Relaxed structures from a DFT study of Cr on Mo's site at the 1/2⟨111⟩ edge dislocation in Mo (Im-3m)

They can include metastable forms and reference structures, such as a clean host or a free molecule. Learned potentials proposed many of the starting structures, and made any amorphous part.

The defect in the dipole's cell (CrMo608), relaxed in PBEsol with the first 429 atoms held:
609
Lattice="39.4671 0 0 0.48 30.9928 -2.5555 0 0 7.6665" pbc="T T T"
Mo 0.737 15.525 -1.279
Mo 19.166 15.548 -1.276
Mo 3.352 15.666 -1.283
Mo 16.553 15.688 -1.271
Mo 5.978 15.79 -1.285
Mo 13.926 15.808 -1.269
Mo 8.623 15.868 -1.281
Mo 11.278 15.875 -1.274
Mo 19.305 20.083 -1.265
Mo 3.249 20.169 -1.292
Mo 16.651 20.191 -1.264
Mo 5.921 20.255 -1.288
Mo 8.605 20.305 -1.281
Mo 11.294 20.31 -1.274
Mo 13.979 20.27 -1.267
Mo 19.516 24.539 -1.283
Mo 3.116 24.606 -1.279
Mo 16.776 24.633 -1.279
Mo 5.853 24.684 -1.278
Mo 8.585 24.732 -1.278
Mo 11.314 24.739 -1.277
Mo 14.043 24.704 -1.277
Mo 39.632 28.833 -1.274
Mo 19.711 28.874 -1.284
Mo 2.982 28.958 -1.275
Mo 16.897 29.002 -1.282
Mo 5.782 29.067 -1.276
Mo 8.563 29.141 -1.276
Mo 14.105 29.103 -1.283
Mo 11.332 29.156 -1.281
Mo 7.921 9.15 -0.061
Mo 0.536 0.027 -0.001
Mo 17.433 0.123 -0.001
Mo 3.369 0.162 -0.002
Mo 6.193 0.287 -0.003
Mo 14.602 0.259 -0.001
Mo 8.998 0.365 -0.001
Mo 11.792 0.355 -0.001
Mo 26 4.092 0.002
Mo 28.751 4.053 -0.001
Mo 31.499 4.063 -0.003
Mo 34.255 4.121 -0.004
Mo 23.237 4.174 0.003
Mo 37.024 4.211 -0.005
Mo 0.342 4.321 -0.009
Mo 20.457 4.281 0.006
Mo 3.151 4.448 -0.015
Mo 17.654 4.41 0.012
Mo 6.005 4.602 -0.018
Mo 14.806 4.567 0.015
Mo 11.882 4.737 0
Mo 8.942 4.756 -0.001
Mo 26.061 8.509 -0.007
Mo 28.769 8.474 -0.003
Mo 31.477 8.481 0.001
Mo 34.185 8.527 0.005
Mo 23.36 8.578 -0.009
Mo 36.887 8.604 0.007
Mo 20.668 8.673 -0.008
Mo 39.581 8.703 0.005
Mo 2.783 8.817 0
Mo 17.996 8.785 -0.003
Mo 15.368 8.926 0.015
Mo 5.402 8.957 -0.021
Mo 10.372 9.237 0.008
Mo 23.472 13.054 -0.015
Mo 20.845 13.179 -0.012
Mo 39.395 13.207 0.009
Mo 2.541 13.349 0.006
Mo 18.233 13.32 -0.008
Mo 5.145 13.5 0.004
Mo 15.631 13.474 -0.004
Mo 7.76 13.626 0.002
Mo 13.021 13.609 -0.001
Mo 10.391 13.67 0
Mo 2.426 17.883 -0.013
Mo 18.353 17.864 0.012
Mo 5.066 17.995 -0.012
Mo 15.719 17.981 0.014
Mo 7.724 18.072 -0.007
Mo 10.396 18.096 0.002
Mo 13.065 18.064 0.01
Mo 2.286 22.367 -0.008
Mo 15.813 22.448 0.007
Mo 18.508 22.36 0.006
Mo 4.986 22.452 -0.007
Mo 7.693 22.509 -0.004
Mo 10.401 22.529 0.001
Mo 13.109 22.507 0.004
Mo 2.124 26.756 0.004
Mo 18.688 26.756 -0.007
Mo 4.898 26.854 0.002
Mo 7.657 26.924 0.001
Mo 10.407 26.95 0
Mo 13.156 26.926 -0.003
Mo 15.914 26.857 -0.004
Mo 24.531 30.783 -0.001
Mo 21.696 30.924 -0.001
Mo 38.594 30.931 -0.001
Mo 12.836 9.119 0.058
Mo 4.847 6.682 1.25
Mo 7.726 6.818 1.226
Mo 30.587 1.847 1.276
Mo 25.041 1.926 1.281
Mo 27.819 1.855 1.279
Mo 33.362 1.905 1.274
Mo 22.242 2.038 1.281
Mo 36.157 2.006 1.274
Mo 38.969 2.127 1.272
Mo 19.421 2.17 1.283
Mo 2.33 2.26 1.269
Mo 16.58 2.319 1.285
Mo 5.179 2.408 1.269
Mo 8.033 2.543 1.271
Mo 13.721 2.477 1.281
Mo 10.875 2.571 1.279
Mo 25.12 6.316 1.276
Mo 27.85 6.268 1.276
Mo 30.578 6.262 1.276
Mo 33.309 6.298 1.277
Mo 22.385 6.396 1.278
Mo 36.044 6.367 1.277
Mo 19.643 6.496 1.283
Mo 38.785 6.46 1.275
Mo 2.066 6.567 1.267
Mo 16.886 6.612 1.296
Mo 14.068 6.742 1.31
Mo 11.056 6.852 1.3
Mo 27.882 10.699 1.27
Mo 30.571 10.69 1.277
Mo 33.258 10.725 1.284
Mo 22.534 10.842 1.262
Mo 25.2 10.752 1.264
Mo 35.934 10.801 1.29
Mo 38.594 10.906 1.29
Mo 1.764 11.03 1.288
Mo 19.887 10.957 1.265
Mo 17.268 11.093 1.27
Mo 4.369 11.178 1.281
Mo 14.681 11.264 1.281
Mo 6.945 11.353 1.271
Mo 12.107 11.42 1.286
Mo 9.524 11.462 1.274
Mo 20.036 15.499 1.276
Mo 1.608 15.573 1.275
Mo 17.425 15.642 1.284
Mo 4.225 15.71 1.271
Mo 6.857 15.822 1.271
Mo 14.804 15.772 1.287
Mo 9.509 15.879 1.276
Mo 12.163 15.86 1.284
Mo 4.138 20.201 1.263
Mo 14.872 20.248 1.29
Mo 17.538 20.157 1.291
Mo 6.814 20.276 1.27
Mo 9.502 20.311 1.276
Mo 12.19 20.302 1.284
Mo 4.029 24.635 1.277
Mo 17.689 24.604 1.276
Mo 6.765 24.704 1.276
Mo 9.495 24.739 1.278
Mo 12.223 24.732 1.278
Mo 14.953 24.684 1.278
Mo 20.653 28.828 1.27
Mo 1.106 28.876 1.282
Mo 3.917 28.997 1.28
Mo 17.833 28.961 1.272
Mo 6.712 29.097 1.28
Mo 12.255 29.145 1.275
Mo 15.033 29.074 1.272
Mo 9.486 29.154 1.278
Mo 37.95 4.246 2.55
Mo 1.275 4.361 2.545
Mo 4.096 4.495 2.539
Mo 6.971 4.659 2.537
Mo 26.964 8.493 2.55
Mo 21.564 8.639 2.547
Mo 24.26 8.552 2.547
Mo 6.254 9.014 2.521
Mo 8.748 9.203 2.507
Mo 21.718 13.135 2.542
Mo 19.102 13.271 2.546
Mo 3.303 17.923 2.542
Mo 5.95 18.025 2.544
Mo 3.185 22.398 2.547
Mo 5.887 22.475 2.549
Mo 19.617 26.718 2.547
Mo 1.48 0.072 2.554
Mo 18.378 0.075 2.554
Mo 4.312 0.206 2.554
Mo 15.544 0.216 2.554
Mo 7.13 0.321 2.553
Mo 12.727 0.331 2.556
Mo 9.93 0.373 2.554
Mo 24.16 4.143 2.558
Mo 26.917 4.074 2.557
Mo 29.666 4.051 2.554
Mo 32.417 4.078 2.552
Mo 35.176 4.148 2.552
Mo 21.386 4.243 2.561
Mo 18.592 4.365 2.566
Mo 15.761 4.51 2.57
Mo 12.871 4.684 2.567
Mo 9.923 4.78 2.555
Mo 29.671 8.472 2.554
Mo 32.38 8.492 2.558
Mo 35.087 8.55 2.561
Mo 37.787 8.635 2.562
Mo 1.008 8.739 2.56
Mo 18.882 8.746 2.551
Mo 3.665 8.86 2.552
Mo 16.235 8.876 2.562
Mo 13.665 9.045 2.599
Mo 11.18 9.222 2.593
Mo 37.646 13.12 2.566
Mo 0.801 13.253 2.564
Mo 3.409 13.399 2.561
Mo 16.498 13.422 2.551
Mo 6.015 13.547 2.559
Mo 13.892 13.569 2.553
Mo 8.635 13.652 2.557
Mo 11.269 13.661 2.556
Mo 19.227 17.82 2.566
Mo 16.6 17.945 2.569
Mo 13.952 18.041 2.567
Mo 8.614 18.086 2.55
Mo 11.287 18.092 2.56
Mo 19.405 22.326 2.561
Mo 16.712 22.421 2.562
Mo 8.596 22.52 2.553
Mo 11.304 22.526 2.557
Mo 14.012 22.491 2.56
Mo 3.05 26.791 2.558
Mo 16.837 26.826 2.55
Mo 5.819 26.882 2.557
Mo 8.574 26.938 2.556
Mo 11.323 26.948 2.554
Mo 14.074 26.907 2.552
Mo 36.706 30.841 2.555
Mo 22.642 30.876 2.555
Mo 39.539 30.976 2.555
Mo 28.742 1.844 3.833
Mo 25.969 1.896 3.836
Mo 31.511 1.86 3.83
Mo 34.292 1.935 3.829
Mo 23.177 1.997 3.836
Mo 37.092 2.045 3.829
Mo 20.364 2.124 3.837
Mo 0.443 2.17 3.827
Mo 3.277 2.308 3.824
Mo 17.53 2.267 3.84
Mo 14.674 2.425 3.839
Mo 6.132 2.458 3.825
Mo 8.98 2.568 3.826
Mo 11.822 2.555 3.837
Mo 26.031 6.296 3.831
Mo 28.759 6.262 3.831
Mo 31.488 6.269 3.831
Mo 34.22 6.318 3.832
Mo 23.297 6.366 3.832
Mo 36.957 6.397 3.832
Mo 0.233 6.494 3.828
Mo 20.558 6.461 3.835
Mo 2.987 6.605 3.816
Mo 17.809 6.572 3.845
Mo 5.788 6.724 3.801
Mo 8.73 6.847 3.791
Mo 26.093 10.73 3.821
Mo 28.778 10.691 3.827
Mo 31.467 10.697 3.834
Mo 34.152 10.747 3.842
Mo 23.421 10.809 3.817
Mo 36.823 10.834 3.845
Mo 20.767 10.916 3.819
Mo 39.476 10.945 3.845
Mo 18.138 11.045 3.824
Mo 2.636 11.076 3.842
Mo 5.231 11.236 3.833
Mo 15.54 11.203 3.832
Mo 7.805 11.399 3.826
Mo 12.967 11.376 3.841
Mo 10.387 11.468 3.835
Mo 20.905 15.451 3.829
Mo 2.48 15.62 3.828
Mo 18.296 15.595 3.837
Mo 15.679 15.732 3.841
Mo 5.101 15.752 3.825
Mo 7.739 15.848 3.828
Mo 13.045 15.837 3.841
Mo 10.394 15.881 3.835
Mo 2.362 20.134 3.819
Mo 18.423 20.121 3.846
Mo 5.028 20.23 3.821
Mo 15.762 20.221 3.846
Mo 7.709 20.293 3.827
Mo 10.398 20.313 3.834
Mo 13.085 20.288 3.841
Mo 2.202 24.575 3.833
Mo 18.602 24.572 3.83
Mo 4.942 24.661 3.832
Mo 7.675 24.72 3.832
Mo 10.405 24.741 3.833
Mo 13.133 24.72 3.833
Mo 15.864 24.66 3.832
Mo 21.598 28.781 3.825
Mo 38.689 28.789 3.839
Mo 2.045 28.918 3.836
Mo 18.771 28.919 3.827
Mo 4.851 29.034 3.835
Mo 15.964 29.04 3.828
Mo 7.638 29.122 3.835
Mo 13.179 29.128 3.829
Mo 10.409 29.159 3.832
Mo 15.018 6.695 3.86
Mo 12.106 6.833 3.881
Mo 19.324 0.027 5.11
Mo 2.425 0.117 5.11
Mo 5.254 0.248 5.109
Mo 16.488 0.17 5.109
Mo 8.065 0.348 5.109
Mo 13.663 0.298 5.111
Mo 10.86 0.369 5.109
Mo 25.081 4.116 5.113
Mo 27.834 4.061 5.111
Mo 30.582 4.054 5.108
Mo 33.335 4.097 5.107
Mo 22.313 4.207 5.115
Mo 36.099 4.179 5.106
Mo 19.526 4.322 5.119
Mo 38.878 4.283 5.103
Mo 2.211 4.403 5.099
Mo 5.047 4.546 5.093
Mo 16.71 4.458 5.126
Mo 13.843 4.626 5.127
Mo 7.948 4.712 5.099
Mo 10.895 4.772 5.108
Mo 25.16 8.528 5.103
Mo 27.866 8.482 5.106
Mo 30.574 8.474 5.11
Mo 33.283 8.508 5.114
Mo 22.462 8.607 5.102
Mo 35.988 8.576 5.117
Mo 19.774 8.708 5.104
Mo 38.685 8.668 5.117
Mo 1.898 8.776 5.114
Mo 17.114 8.829 5.112
Mo 4.54 8.907 5.101
Mo 14.512 8.981 5.139
Mo 7.095 9.082 5.061
Mo 9.574 9.234 5.087
Mo 22.594 13.093 5.096
Mo 19.972 13.224 5.099
Mo 38.521 13.163 5.121
Mo 1.672 13.3 5.119
Mo 4.277 13.45 5.115
Mo 17.365 13.37 5.104
Mo 14.762 13.523 5.107
Mo 6.886 13.59 5.114
Mo 12.146 13.64 5.111
Mo 9.513 13.667 5.112
Mo 1.55 17.84 5.099
Mo 20.099 17.774 5.12
Mo 17.478 17.906 5.124
Mo 4.184 17.96 5.098
Mo 14.837 18.013 5.123
Mo 6.836 18.051 5.101
Mo 9.504 18.094 5.109
Mo 12.177 18.081 5.118
Mo 4.085 22.426 5.103
Mo 17.611 22.392 5.118
Mo 6.79 22.494 5.105
Mo 9.499 22.527 5.11
Mo 12.207 22.519 5.113
Mo 14.913 22.471 5.117
Mo 1.196 26.72 5.116
Mo 20.548 26.677 5.101
Mo 3.974 26.824 5.113
Mo 17.761 26.792 5.105
Mo 6.739 26.905 5.112
Mo 9.491 26.947 5.111
Mo 12.239 26.94 5.108
Mo 14.993 26.884 5.107
Mo 23.587 30.829 5.11
Mo 37.65 30.886 5.111
Mo 20.75 30.972 5.11
Mo 12.011 9.179 5.168
Mo 6.746 6.771 6.35
Mo 29.665 1.842 6.388
Mo 26.895 1.872 6.391
Mo 32.435 1.88 6.385
Mo 24.11 1.959 6.391
Mo 35.223 1.969 6.385
Mo 21.304 2.08 6.392
Mo 38.03 2.085 6.383
Mo 1.385 2.214 6.382
Mo 18.477 2.218 6.394
Mo 4.227 2.357 6.38
Mo 15.628 2.372 6.396
Mo 7.084 2.505 6.384
Mo 12.77 2.521 6.391
Mo 9.927 2.575 6.386
Mo 24.209 6.34 6.387
Mo 26.94 6.28 6.386
Mo 29.668 6.26 6.387
Mo 32.398 6.281 6.387
Mo 35.132 6.341 6.387
Mo 21.472 6.427 6.389
Mo 37.871 6.428 6.387
Mo 1.149 6.53 6.381
Mo 18.727 6.533 6.397
Mo 3.913 6.644 6.367
Mo 15.956 6.653 6.412
Mo 13.098 6.794 6.433
Mo 9.837 6.851 6.375
Mo 26.987 10.712 6.378
Mo 29.674 10.688 6.385
Mo 32.363 10.709 6.392
Mo 24.31 10.779 6.374
Mo 35.044 10.772 6.399
Mo 21.649 10.878 6.373
Mo 37.71 10.868 6.401
Mo 0.888 10.987 6.401
Mo 19.011 11 6.377
Mo 3.505 11.125 6.396
Mo 16.403 11.146 6.383
Mo 6.089 11.297 6.385
Mo 13.826 11.325 6.396
Mo 8.665 11.438 6.381
Mo 11.248 11.452 6.396
Mo 29.695 19.547 -1.294
Mo 27.118 19.636 -1.295
Mo 32.263 19.604 -1.279
Mo 24.543 19.805 -1.28
Mo 34.83 19.779 -1.284
Mo 37.429 19.931 -1.289
Mo 21.94 19.957 -1.271
Mo 0.592 20.06 -1.292
Mo 31.31 24.098 -1.254
Mo 27.952 24.177 -1.319
Mo 25.057 24.303 -1.308
Mo 22.267 24.426 -1.293
Mo 37.079 24.397 -1.264
Mo 39.838 24.507 -1.275
Mo 28.256 28.438 -1.283
Mo 31.09 28.424 -1.271
Mo 33.937 28.54 -1.271
Mo 25.402 28.574 -1.284
Mo 22.545 28.731 -1.286
Mo 36.795 28.694 -1.271
Mo 34.274 24.275 -1.248
Mo 28.915 21.787 -0.078
Mo 26.427 21.963 -0.05
Mo 28.785 12.91 -0.008
Mo 31.459 12.917 0.003
Mo 26.12 12.961 -0.013
Mo 34.122 12.977 0.008
Mo 36.768 13.081 0.011
Mo 28.805 17.344 -0.005
Mo 26.184 17.438 -0.002
Mo 31.436 17.35 -0.006
Mo 34.056 17.458 -0.007
Mo 23.578 17.582 0.002
Mo 36.659 17.609 -0.008
Mo 20.972 17.73 0.007
Mo 39.269 17.752 -0.011
Mo 31.322 21.782 0.024
Mo 33.806 21.989 0.028
Mo 23.849 22.126 -0.011
Mo 36.397 22.145 0.001
Mo 21.195 22.253 0.001
Mo 39.059 22.265 -0.006
Mo 30.148 26.204 0.001
Mo 27.202 26.315 -0.008
Mo 33.085 26.33 0.013
Mo 24.314 26.489 -0.016
Mo 35.973 26.506 0.014
Mo 21.483 26.634 -0.012
Mo 38.797 26.64 0.008
Mo 30.144 30.624 0
Mo 27.349 30.667 -0.001
Mo 32.941 30.677 0.001
Mo 35.761 30.795 0
Mo 26.005 24.258 1.246
Mo 27.91 15.145 1.268
Mo 30.564 15.122 1.275
Mo 25.269 15.231 1.267
Mo 33.214 15.183 1.283
Mo 35.845 15.295 1.282
Mo 22.648 15.36 1.271
Mo 38.462 15.432 1.279
Mo 30.549 19.539 1.275
Mo 27.973 19.589 1.261
Mo 25.4 19.741 1.27
Mo 33.123 19.651 1.281
Mo 35.697 19.828 1.272
Mo 22.811 19.909 1.282
Mo 20.187 20.043 1.288
Mo 38.304 19.976 1.265
Mo 1.476 20.098 1.263
Mo 29.017 24.129 1.252
Mo 32.332 24.168 1.321
Mo 35.219 24.319 1.303
Mo 23.19 24.385 1.257
Mo 38.002 24.435 1.287
Mo 1.286 24.542 1.279
Mo 20.431 24.502 1.271
Mo 29.201 28.422 1.276
Mo 32.034 28.449 1.285
Mo 26.358 28.518 1.275
Mo 34.89 28.59 1.283
Mo 23.496 28.68 1.269
Mo 37.743 28.742 1.284
Mo 27.007 12.938 2.543
Mo 24.353 13.021 2.54
Mo 34.925 17.507 2.55
Mo 37.528 17.657 2.547
Mo 0.675 17.798 2.544
Mo 27.25 21.884 2.491
Mo 24.717 22.076 2.539
Mo 0.488 22.3 2.549
Mo 25.27 26.431 2.54
Mo 22.422 26.588 2.541
Mo 29.676 12.906 2.551
Mo 32.348 12.931 2.561
Mo 35.005 13.009 2.565
Mo 29.682 17.335 2.552
Mo 27.054 17.397 2.553
Mo 32.312 17.378 2.55
Mo 24.447 17.533 2.557
Mo 21.842 17.682 2.562
Mo 29.706 21.76 2.55
Mo 32.136 21.849 2.626
Mo 34.655 22.048 2.576
Mo 22.083 22.215 2.556
Mo 37.28 22.188 2.555
Mo 28.208 26.246 2.561
Mo 31.125 26.221 2.563
Mo 34.061 26.397 2.569
Mo 36.919 26.553 2.569
Mo 39.731 26.681 2.562
Mo 28.284 30.642 2.556
Mo 31.075 30.631 2.556
Mo 25.474 30.739 2.555
Mo 33.878 30.712 2.556
Mo 28.793 15.128 3.826
Mo 31.448 15.135 3.833
Mo 26.147 15.196 3.822
Mo 34.094 15.214 3.839
Mo 23.52 15.314 3.825
Mo 36.718 15.34 3.837
Mo 39.333 15.479 3.833
Mo 28.832 19.554 3.824
Mo 31.399 19.581 3.843
Mo 26.262 19.69 3.827
Mo 33.973 19.716 3.838
Mo 23.679 19.86 3.835
Mo 36.559 19.884 3.825
Mo 21.066 20.001 3.843
Mo 39.18 20.019 3.82
Mo 26.982 24.203 3.786
Mo 24.122 24.345 3.809
Mo 21.348 24.464 3.823
Mo 38.921 24.473 3.84
Mo 30.148 28.414 3.837
Mo 27.308 28.474 3.829
Mo 32.984 28.489 3.838
Mo 24.448 28.627 3.825
Mo 35.844 28.644 3.84
Mo 30.291 24.047 3.915
Mo 33.323 24.231 3.868
Mo 36.154 24.357 3.854
Mo 28.161 21.851 5.046
Mo 27.895 12.921 5.101
Mo 30.568 12.908 5.11
Mo 25.235 12.988 5.097
Mo 33.236 12.952 5.118
Mo 35.888 13.043 5.121
Mo 30.559 17.337 5.106
Mo 27.929 17.365 5.108
Mo 33.183 17.416 5.103
Mo 25.314 17.484 5.111
Mo 22.71 17.633 5.115
Mo 35.792 17.558 5.104
Mo 38.398 17.706 5.101
Cr 30.505 21.656 5.122
Mo 25.604 22.027 5.079
Mo 35.501 22.1 5.119
Mo 22.974 22.173 5.107
Mo 38.163 22.227 5.107
Mo 1.386 22.335 5.103
Mo 20.303 22.29 5.115
Mo 29.183 26.209 5.115
Mo 32.116 26.276 5.125
Mo 26.232 26.374 5.093
Mo 23.365 26.541 5.095
Mo 35.02 26.454 5.127
Mo 37.86 26.599 5.121
Mo 29.215 30.627 5.111
Mo 32.007 30.65 5.112
Mo 26.413 30.699 5.11
Mo 34.818 30.752 5.111
Mo 32.89 21.946 5.152
Mo 29.678 15.121 6.384
Mo 27.027 15.167 6.378
Mo 32.332 15.155 6.391
Mo 24.394 15.271 6.378
Mo 34.97 15.253 6.394
Mo 21.777 15.405 6.383
Mo 37.591 15.386 6.391
